Relaxed crystal structures

Ba4TiN4 (P-1), relaxed in r2SCAN:
{"group": "P-1", "cell": {"a": 6.386, "b": 6.83, "c": 9.924, "alpha": 75.19, "beta": 75.88, "gamma": 72.35}, "sites": [["Ba", "2i", 0.0119, 0.2522, 0.4289], ["Ba", "2i", 0.2027, 0.1818, 0.04], ["Ba", "2i", 0.3572, 0.6601, 0.8322], ["Ba", "2i", 0.4164, 0.2438, 0.6457], ["Ti", "2i", 0.1455, 0.6915, 0.2281], ["N", "2i", 0.0429, 0.0561, 0.711], ["N", "2i", -0.0571, 0.5499, 0.1955], ["N", "2i", 0.2943, 0.4948, 0.3856], ["N", "2i", 0.3802, 0.7563, 0.0725]]}

MgGa2GeN4 (Pmn21), relaxed in r2SCAN:
{"group": "Pmn2_1", "cell": {"a": 6.475, "b": 5.507, "c": 5.179}, "sites": [["Ga", "4b", 0.2511, 0.3325, 0], ["Mg", "2a", 0, 0.8359, -0.0059], ["Ge", "2a", 0, 0.1758, 0.5008], ["N", "4b", 0.2324, 0.3349, 0.3762], ["N", "2a", 0, 0.8496, 0.3991], ["N", "2a", 0, 0.1906, 0.8608]]}

Ca7SnN6 (Ibam), relaxed in r2SCAN:
{"group": "Ibam", "cell": {"a": 6.338, "b": 11.767, "c": 12.668}, "sites": [["Ca", "4a", 0, 0, 0.25], ["Ca", "8j", 0.215, 0.0479, 0], ["Ca", "16k", 0.1215, 0.2773, 0.1268], ["Sn", "4b", 0.5, 0, 0.25], ["N", "8j", 0.1215, 0.848, 0], ["N", "16k", 0.2023, 0.3858, 0.3232]]}
